Relaxed structures: amorphous C50Si33N17 at 2.460 g/cm³

A learned potential made each cell by melting and quenching, and DFT then relaxed it at 0 K.

A cell of the glass, at a fixed density (C48N16Si32), relaxed in r2SCAN+rVV10:
96
Lattice="10.4681 0 0 0 10.4681 0 0 0 10.4681" pbc="T T T"
Si 7.691 2.816 0.037
Si 6.142 8.017 0.122
N 7.334 4.555 0.282
Si 9.864 0.758 0.449
C 2.296 1.405 0.4
Si 2.05 5.652 0.37
C 1.258 0.519 0.642
C 9.427 2.573 0.75
C 3.659 0.836 0.943
N 6.571 1.802 0.894
C 3.861 5.543 0.976
C 8.977 10.135 1.622
Si 2.424 10.003 1.716
Si 6.828 5.294 1.765
C 6.038 7.288 1.794
Si 4.23 7.034 2.081
C 8.187 9.414 2.22
Si 1.319 7.144 2.289
C 2.892 8.309 2.347
Si 9.528 3.121 2.491
N 5.869 3.992 2.536
Si 6.474 2.31 2.557
Si 4.247 4.591 2.611
Si 3.776 1.419 2.724
C 8.32 5.707 2.776
C 3.147 3.175 2.929
C 9.459 4.969 2.893
Si 7.092 8.218 3.046
C 1.834 3.141 3.063
N 5.406 1.145 3.322
N 8.059 2.443 3.327
C 0.649 2.716 3.414
C 2.459 0.303 3.546
N 4.207 6.048 3.54
C 8.007 6.793 3.704
C 10.319 5.463 3.98
C 0.807 6.43 3.957
Si 3.239 9.116 4.08
N 6.487 8.91 4.541
Si 5.305 10.211 4.501
Si 1.427 1.441 4.555
Si 8.173 2.396 5.02
N 10.412 0.473 5.081
C 8.032 6.614 5.051
C 9.325 0.898 5.231
Si 4.016 6.455 5.216
N 2.94 7.894 5.276
Si 9.31 5.31 5.506
Si 1.652 6.717 5.645
N 8.969 3.647 5.891
C 2.782 5.331 5.898
Si 6.767 7.744 5.877
C 5.091 0.67 6.099
C 2.074 2.138 6.207
N 6.939 2.366 6.197
N 5.431 6.626 6.181
Si 3.107 3.732 6.397
C 5.817 1.688 6.621
C 3.9 0.285 6.909
C 2.638 0.917 6.935
C 9.879 6.131 7.037
Si 7.876 3.509 7.285
C 0.605 6.718 7.314
N 6.984 8.582 7.426
C 4.655 3.754 7.462
Si 5.608 5.483 7.524
C 1.613 0.395 7.738
Si 0.525 1.852 7.651
C 5.279 2.393 7.792
C 7.439 5.218 7.821
C 4.058 9.688 7.784
C 8.711 6.272 7.871
C 9.248 1.398 8.373
Si 5.591 8.956 8.406
C 1.721 9.651 8.411
Si 8.294 7.994 8.464
C 3.004 9.099 8.497
C 0.978 7.408 8.552
C 0.556 8.808 8.657
C 9.722 9.284 8.702
C 8.484 2.615 8.774
N 0.813 3.079 8.857
C 9.399 0.226 9.107
C 5.146 2.037 9.097
C 4.894 6.087 9.158
Si 4.173 3.602 9.298
C 3.246 7.87 9.25
C 2.138 7.005 9.382
C 4.708 7.53 9.381
Si 8.1 5.609 9.555
Si 9.886 3.738 9.705
N 7.567 7.31 9.9
Si 2.07 3.162 10.05
N 6.027 9.708 9.993
C 4.518 5.202 10.126
Si 5.383 0.816 10.463

A cell of the glass, at a fixed density (C52N18Si34), relaxed in r2SCAN+rVV10:
104
Lattice="10.7328 0 0 0 10.7328 0 0 0 10.7328" pbc="T T T"
C 1.995 2.561 0.122
N 8.693 3.682 0.14
C 10.09 0.909 0.213
C 0.472 6.566 0.172
N 4.601 0.284 0.355
C 3.487 5.37 0.364
Si 8.409 5.405 0.412
Si 7.497 10.415 0.4
C 10.136 6.055 0.571
Si 0.736 8.392 0.804
N 7.115 1.376 0.854
C 3.677 8.324 0.917
Si 5.429 1.697 0.985
C 3.135 4.616 1.322
Si 8.068 2.737 1.416
Si 4.989 9.611 1.386
C 2.467 8.619 1.486
C 1.963 2.559 1.587
N 6.773 9.42 1.602
Si 10.289 0.904 2.021
C 7.487 5.603 2.002
C 2.62 3.638 2.21
C 1.306 1.436 2.413
C 7.361 4.22 2.379
C 10.521 8.665 2.427
N 9.18 2.143 2.603
N 5.039 1.93 2.691
C 9.946 9.946 2.742
C 7.224 6.656 2.935
Si 7.097 8.545 3.089
C 4.504 9.829 3.187
Si 2.709 9.298 3.266
C 2.152 0.596 3.418
C 0.025 7.751 3.414
Si 4.047 0.821 3.685
C 2.757 3.825 3.67
C 5.442 8.861 3.811
Si 5.559 3.045 3.925
C 7.186 3.949 3.86
C 1.025 1.526 3.957
C 9.315 10.117 4.029
Si 8.886 3.033 4.082
C 3.976 4.011 4.27
N 10.313 4.057 4.358
C 0.28 6.953 4.417
C 8.171 9.48 4.424
Si 6.948 5.738 4.529
N 2.975 8.006 4.495
Si 1.19 3.276 4.646
Si 10.248 0.746 4.944
Si 4.673 7.742 4.946
Si 9.996 5.535 5.175
N 8.965 1.867 5.342
N 5.368 6.148 5.257
Si 1.826 7.261 5.508
C 4.446 1.177 5.56
C 5.492 2.072 5.594
N 8.321 5.968 5.554
Si 4.155 5.014 5.797
N 2.606 5.783 6.101
Si 7.939 9.486 6.344
N 0.321 0.269 6.377
N 1.486 3.13 6.369
C 5.146 8.827 6.352
N 9.314 8.482 6.601
C 3.825 0.299 6.657
C 4.103 9.706 6.74
C 6.329 2.49 6.759
N 1.435 8.443 6.782
Si 8.217 1.872 6.893
C 10.385 5.868 6.977
Si 8.833 6.864 6.966
Si 0.014 9.365 6.999
C 6.334 8.978 7.182
Si 1.176 1.584 7.263
Si 1.904 4.649 7.253
C 4.433 3.999 7.456
C 8.265 0.18 7.752
C 5.705 3.256 7.752
C 2.879 0.598 7.896
C 0.579 5.731 7.943
Si 2.726 9.085 7.852
C 9.252 2.759 8.148
C 3.344 4.127 8.288
C 10.555 2.374 8.44
Si 6.451 10.506 8.359
C 7.947 6.745 8.562
C 10.364 9.666 8.774
C 9.288 10.594 8.881
C 2.747 7.679 9.03
Si 6.627 8.002 9.032
C 6.191 3.206 9.137
Si 1.023 7.131 9.147
Si 8.07 3.7 9.267
C 8.074 5.619 9.31
Si 4.454 0.868 9.362
N 5.498 7.044 9.705
C 0.252 8.797 9.708
N 6.823 9.585 9.76
Si 0.451 2.091 10.111
C 5.095 2.697 10.081
Si 3.411 3.553 10.054
Si 3.965 7.115 10.25
C 9.127 0.192 10.309

A cell of the glass, at a fixed density (C48N16Si32), relaxed in r2SCAN+rVV10:
96
Lattice="10.4681 0 0 0 10.4681 0 0 0 10.4681" pbc="T T T"
C 5.222 3.074 0.01
C 6.449 5.807 0.278
Si 1.201 1.558 0.362
C 6.846 7.112 0.404
N 1.506 10.257 0.411
C 6.745 1.188 0.666
Si 2.94 3.752 0.786
Si 2.986 9.416 0.836
C 3.168 5.669 0.899
Si 8.531 1.842 1.244
C 8.192 3.679 1.185
C 6.821 8.243 1.308
C 4.74 3.448 1.385
Si 5.037 5.307 1.429
N 0.294 6.3 1.483
N 3.865 0.319 1.593
N 2.016 2.505 1.594
Si 8.61 8.822 1.58
Si 5.62 0.211 1.818
C 5.774 8.87 1.925
C 7.996 4.542 2.149
Si 1.959 6.486 2.074
C 2.676 8.247 2.339
Si 3.114 1.601 2.654
N 9.229 1.457 2.798
C 4.825 2.648 2.775
C 7.963 5.611 2.924
Si 9.682 6.454 2.891
Si 4.52 7.887 2.866
C 5.915 1.627 2.979
C 5.315 6.139 3.044
N 9.163 8.061 3.043
Si 9.763 10.2 2.981
C 6.772 6.302 3.529
C 2.205 9.217 3.48
C 1.088 10.025 3.559
C 1.751 5.855 3.821
C 4.952 3.488 3.999
C 6.692 1.957 4.108
C 0.458 6.177 4.225
Si 8.444 1.332 4.394
Si 4.458 5.195 4.424
N 8.763 10.095 4.4
C 6.904 7.236 4.506
C 4.418 8.718 4.493
C 3.264 9.439 4.563
Si 1.611 0.968 4.742
C 6.025 3.06 4.78
C 2.75 5.751 4.801
Si 8.319 8.445 4.784
C 0.244 6.696 5.518
C 2.928 10.414 5.639
Si 5.737 8.209 5.669
C 9.582 7.513 5.764
C 9.443 1.978 5.949
C 0.346 1.787 6.017
N 5.132 5.366 6.007
N 7.132 9.042 6.117
C 2.537 6.125 6.154
Si 6.117 4.032 6.41
C 1.293 6.641 6.533
C 3.673 0.129 6.733
Si 4.156 6.268 7.086
N 4.808 7.847 7.188
N 7.092 1.143 7.43
C 7.593 4.705 7.408
Si 9.761 8.027 7.444
Si 7.475 9.944 7.473
N 5.178 3.14 7.625
Si 8.479 2.142 7.678
C 9.279 9.732 7.722
C 4.407 0.186 7.828
Si 0.833 1.569 7.853
C 0.892 7.142 7.868
Si 8.3 6.308 8.116
Si 5.659 1.582 8.24
C 10.183 0.093 8.423
C 7.89 3.766 8.383
Si 4.832 8.941 8.571
N 4.116 5.653 8.694
C 9.694 1.512 8.878
Si 4.33 3.928 8.887
N 6.58 9.246 8.876
C 1.88 2.235 9.219
C 1.361 6.898 9.151
C 2.756 3.238 9.447
Si 7.711 8.076 9.514
N 9.166 5.71 9.577
Si 3.132 6.653 9.769
N 3.761 8.382 9.924
C 6.007 1.976 10.136
Si 7.901 4.628 10.093
Si 10.394 9.979 10.192
Si 10.315 6.778 10.337
C 9.825 1.362 10.442
C 9.4 8.436 10.403

A cell of the glass, at a fixed density (C52N18Si34), relaxed in r2SCAN+rVV10:
104
Lattice="10.7328 0 0 0 10.7328 0 0 0 10.7328" pbc="T T T"
N 2.556 1.06 0.048
C 10.513 2.403 0.049
C 5.51 7.315 0.025
C 0.177 7.248 0.076
Si 5.648 9.95 0.085
C 6.531 8.23 0.217
C 3.891 9.144 0.17
C 1.327 6.661 0.325
Si 2.321 10.091 0.417
C 0.152 3.538 0.908
Si 8.259 7.785 0.873
N 6.089 4.569 1.337
Si 7.466 3.468 1.544
N 4.592 1.896 1.571
C 1.336 3.829 1.583
Si 6.035 0.885 1.843
Si 1.833 5.709 1.881
C 1.604 9.755 2.071
N 7.388 1.898 2.343
Si 9.603 4.129 2.269
N 3.508 5.93 2.523
C 8.623 6.857 2.456
C 1.861 2.881 2.588
Si 5.081 5.103 2.671
C 8.55 8.252 2.696
C 0.699 9.51 2.858
Si 3.696 2.47 2.971
C 10.132 2.59 3.213
C 5.935 10.369 3.152
C 9.205 5.763 3.254
C 0.812 2.319 3.381
N 1.169 6.354 3.376
N 4.739 3.722 3.647
Si 8.611 1.581 3.687
Si 9.877 9.202 3.704
C 4.738 9.933 3.746
Si 7.421 9.568 3.771
N 8.854 10.592 3.803
C 6.251 5.884 3.898
Si 7.752 4.665 4.047
Si 2.746 6.349 4.082
C 3.684 10.636 4.319
Si 10.533 6.441 4.425
C 3.474 1.391 4.506
C 5.775 6.795 4.778
Si 4.789 8.38 4.756
Si 1.574 1.571 4.947
N 10.111 8.064 5.04
N 2.866 4.952 5.105
C 3.019 7.844 5.118
Si 4.262 3.912 5.311
Si 2.579 9.638 5.361
C 8.196 2.187 5.517
C 8.028 3.619 5.642
N 1.237 0.01 5.713
C 4.143 2.068 5.708
C 7.082 9.375 5.672
N 0.168 5.544 5.866
Si 1.578 4.589 6.135
C 5.776 9.281 6.142
N 1.329 2.85 6.155
N 5.082 4.737 6.615
Si 5.49 6.509 6.617
C 8.23 9.616 6.576
Si 9.582 8.317 6.71
C 8.341 1.441 6.76
C 4.605 1.458 6.864
C 7.917 4.244 6.916
Si 3.261 7.581 7.001
C 8.564 0.047 7.221
C 3.042 9.446 7.276
N 8.969 6.83 7.407
Si 1.328 10.226 7.413
Si 4.751 10.3 7.397
Si 10.178 5.508 7.498
Si 7.456 5.966 7.611
Si 1.734 2.484 7.742
N 0.1 8.991 7.781
C 2.179 4.965 7.906
C 8.505 2.152 7.953
C 5.008 2.185 8.065
C 8.173 3.471 8.068
Si 5.408 3.932 8.064
C 2.54 6.312 8.136
N 1.217 1.022 8.302
C 9.107 0.068 8.666
C 2.344 3.809 8.782
C 5.339 0.017 9.143
C 8.948 1.381 9.087
C 6.655 4.917 9.167
C 5.092 1.388 9.268
C 7.711 3.887 9.384
Si 10.229 9.396 9.411
C 3.326 3.758 9.874
Si 2.881 6.533 9.938
Si 1.011 1.123 10.05
C 9.227 2.253 10.254
C 3.851 5.002 10.279
N 0.771 10.157 10.275
C 8.101 3.205 10.514
C 9.782 7.911 10.51
Si 5.61 5.426 10.641
C 4.109 7.829 10.577
Si 3.96 2.054 10.667

A cell of the glass, at a fixed density (C48N16Si32), relaxed in r2SCAN+rVV10:
96
Lattice="10.4681 0 0 0 10.4681 0 0 0 10.4681" pbc="T T T"
C 3.308 2.063 0.085
Si 7.434 2.748 0.068
C 6.633 1.082 0.247
Si 3.434 8.648 0.43
Si 2.219 6.587 0.5
C 3.778 5.64 0.632
C 4.985 5.443 0.726
Si 6.787 5.547 0.676
Si 7.822 10.089 0.729
N 9.368 0.405 0.811
Si 2.186 0.797 0.926
N 7.498 3.992 1.213
N 2.332 9.589 1.43
N 4.875 8.677 1.528
Si 1.232 3.525 1.917
N 7.275 6.648 1.958
C 1.185 1.738 2.086
C 10.181 4.522 2.149
C 1.198 6.636 2.224
Si 10.113 0.9 2.347
C 10.294 5.884 2.31
Si 6.38 8.1 2.313
N 7.625 9.318 2.305
Si 8.557 3.686 2.666
Si 1.438 8.637 2.707
C 2.372 4.454 3.013
C 2.222 5.859 3.124
Si 8.645 6.328 3.141
Si 4.315 9.147 3.16
C 8.796 1.914 3.308
C 0.021 9.763 3.308
C 4.152 0.512 3.613
Si 8.737 9.178 3.65
C 3.882 1.705 3.838
N 8.136 4.85 3.895
C 3.084 6.638 3.937
C 2.873 8.176 3.861
N 5.686 8.272 3.913
Si 3.52 3.522 4.012
C 8.222 1.326 4.445
C 8.944 7.514 4.596
C 4.04 6.07 4.864
C 8.516 10.428 5.007
C 4.204 4.69 5.225
Si 10.429 10.233 5.185
C 7.184 1.814 5.35
C 10.386 7.435 5.262
Si 5.197 7.492 5.391
Si 8.469 4.298 5.501
C 7.028 3.109 5.734
Si 3.154 8.614 5.685
C 10.401 4.115 5.791
Si 0.615 5.888 5.95
C 0.489 8.565 5.856
C 7.54 10.172 6.096
C 6.623 0.708 6.167
Si 8.115 7.143 6.297
C 0.801 3.208 6.366
C 4.742 4.058 6.484
N 6.396 7.145 6.549
C 5.88 3.282 6.584
Si 0.89 1.38 6.66
C 1.715 8.651 6.674
N 8.434 5.48 6.805
C 5.757 0.905 7.344
C 1.832 5.892 7.349
Si 2.07 4.027 7.512
N 8.819 8.133 7.5
C 5.562 2.241 7.571
C 3.845 3.657 7.617
C 3.116 6.427 7.674
Si 7.886 9.568 7.838
C 4.235 6.672 8.139
C 1.501 0.792 8.229
Si 6.026 7.064 8.325
C 8.844 0.731 8.432
C 4.504 2.721 8.43
Si 1.814 9.446 8.375
C 8.594 2.013 8.52
Si 8.411 5.154 8.554
C 6.511 8.794 8.893
Si 5.131 10.059 8.863
C 8.268 3.246 8.983
N 1.259 4.034 9.031
Si 0.941 5.723 9.15
Si 9.371 7.932 9.121
N 9.741 6.163 9.22
N 3.472 9.364 9.248
N 6.998 5.874 9.337
N 0.302 9.018 9.343
Si 10.147 0.19 9.748
C 1.186 1.202 9.651
C 4.385 2.053 9.717
C 7.87 8.895 9.808
C 5.441 0.999 10.039
Si 1.637 2.922 10.243

A cell of the glass, at a fixed density (C52N18Si34), relaxed in r2SCAN+rVV10:
104
Lattice="10.7328 0 0 0 10.7328 0 0 0 10.7328" pbc="T T T"
N 2.879 2.724 0.189
Si 5.362 10.039 0.275
C 6.976 9.049 0.373
C 5.883 1.893 0.514
C 7.975 4.699 0.519
Si 0.892 9.68 0.49
C 3.979 5.468 0.747
C 6.958 7.719 0.674
C 4.235 8.625 0.845
Si 7.63 2.173 1.022
C 2.407 2.158 1.083
Si 8.219 6.411 1.157
C 9.915 9.468 1.341
C 5.353 0.974 1.392
C 8.214 3.849 1.558
C 10.193 6.419 1.648
Si 9.746 0.57 1.728
Si 5.417 7.401 1.657
N 2.066 10.282 1.714
C 4.456 5.81 1.92
N 8.106 0.947 2.163
Si 3.163 9.096 2.308
Si 1.655 1.084 2.459
N 0.08 1.437 2.629
Si 10.066 8.088 2.604
C 5.418 0.817 2.739
C 10.657 5.513 2.797
C 8.644 4.048 2.875
C 2.268 6.368 3.045
C 2.098 7.735 3.022
C 3.551 5.678 3.072
N 5.932 7.659 3.293
Si 7.391 6.656 3.363
Si 7.097 0.69 3.509
C 9.72 4.669 3.453
C 1.143 5.564 3.454
C 0.876 8.302 3.628
N 4.158 9.701 3.67
N 2.678 1.501 3.759
N 8.731 7.767 3.805
Si 4.13 0.662 4.033
C 3.823 4.79 4.13
N 6.757 5.25 4.209
Si 7.569 3.702 4.265
N 6.795 2.177 4.39
Si 5.604 8.93 4.364
N 7.08 9.972 4.407
C 1.433 4.817 4.679
C 2.72 4.316 4.92
C 9.84 4.469 4.937
Si 8.428 8.985 5.014
Si 5.348 5.072 5.177
Si 0.743 9.027 5.243
Si 2.851 2.459 5.256
C 9.927 10.034 5.547
C 8.798 3.878 5.57
C 0.332 4.841 5.594
C 4.437 1.386 5.727
Si 6.096 2.163 6.025
C 5.466 8.46 6.136
N 5.799 3.86 6.367
C 9.813 0.192 6.571
C 2.179 1.406 6.607
Si 5.086 6.846 6.643
C 3.448 0.834 6.787
C 8.194 8.439 6.807
C 0.379 5.308 6.93
C 1.288 8.46 6.858
N 7.456 1.755 7.062
C 5.937 9.49 7.086
Si 8.589 3.124 7.181
Si 0.444 1.242 7.365
C 7.28 9.495 7.398
Si 0.233 7.115 7.489
C 9.099 7.703 7.546
Si 8.261 0.352 7.731
N 10.226 2.696 7.721
Si 4.504 10.422 7.958
Si 5.974 4.227 8.108
Si 0.461 4.043 8.333
N 7.749 4.164 8.313
C 5.037 5.992 8.277
Si 1.797 9.36 8.382
N 2.047 3.653 8.51
N 3.523 9.194 8.622
C 0.907 0.234 8.799
C 5.066 2.926 9.043
C 4.164 6.343 9.299
Si 3.399 3.572 9.429
C 0.461 7.317 9.43
Si 9.286 7.848 9.373
C 5.162 0.435 9.488
C 8.611 0.588 9.63
N 10.24 4.569 9.723
C 5.435 1.729 9.823
Si 8.628 3.858 9.755
Si 3.389 8.041 9.913
C 1.501 8.326 9.967
C 0.395 0.374 10.053
C 8.702 1.997 10.236
C 3.814 5.236 10.211
Si 10.452 6.088 10.533
C 9.87 1.041 10.559
Si 8.627 9.677 10.61
